Relaxed crystal structures

Li6Fe2O7 (P-1), relaxed in r2SCAN+U:
{"group": "P-1", "cell": {"a": 4.966, "b": 5.169, "c": 5.598, "alpha": 89.23, "beta": 71.77, "gamma": 83.86}, "sites": [["Li", "2i", 0.2734, 0.568, 0.4349], ["Li", "2i", 0.2726, 0.1275, 0.1618], ["Li", "2i", 0.3105, 0.1272, 0.6963], ["Fe", "2i", 0.2346, 0.659, 0.9411], ["O", "1a", 0, 0, 0], ["O", "2i", 0.011, 0.503, 0.7737], ["O", "2i", 0.4771, 0.7564, 0.6451], ["O", "2i", 0.453, 0.7424, 0.1264]]}

Li6Fe2O7 (P21212), relaxed in r2SCAN+U:
{"group": "P2_12_12", "cell": {"a": 7.699, "b": 8.16, "c": 4.979}, "sites": [["Li", "4c", 0.0944, 0.3665, 0.1795], ["Li", "4c", 0.1118, 0.9007, 0.1806], ["Li", "4c", 0.132, 0.5949, 0.7801], ["Fe", "4c", 0.1518, 0.1519, 0.6792], ["O", "2a", 0, 0, 0.8278], ["O", "4c", 0.1219, 0.1456, 0.3254], ["O", "4c", 0.1296, 0.3605, 0.7627], ["O", "4c", 0.1492, 0.6056, 0.1634]]}

TbGaO3 (Pnma), relaxed in r2SCAN+U:
{"group": "Pnma", "cell": {"a": 5.538, "b": 7.561, "c": 5.269}, "sites": [["Tb", "4c", 0.0658, 0.25, 0.4823], ["Ga", "4a", 0, 0, 0], ["O", "4c", 0.4681, 0.25, 0.6024], ["O", "8d", 0.1982, 0.5529, 0.6971]]}

Mg3Nb6O11 (P-3m1), relaxed in r2SCAN+U:
{"group": "P-3m1", "cell": {"a": 6.049, "c": 7.466}, "sites": [["Mg", "1a", 0, 0, 0], ["Mg", "2d", "1/3", "2/3", 0.0765], ["Nb", "6i", 0.1544, 0.8456, 0.653], ["O", "2d", "1/3", "2/3", 0.8123], ["O", "3f", 0.5, 0, 0.5], ["O", "6i", 0.1559, 0.8441, 0.1733]]}
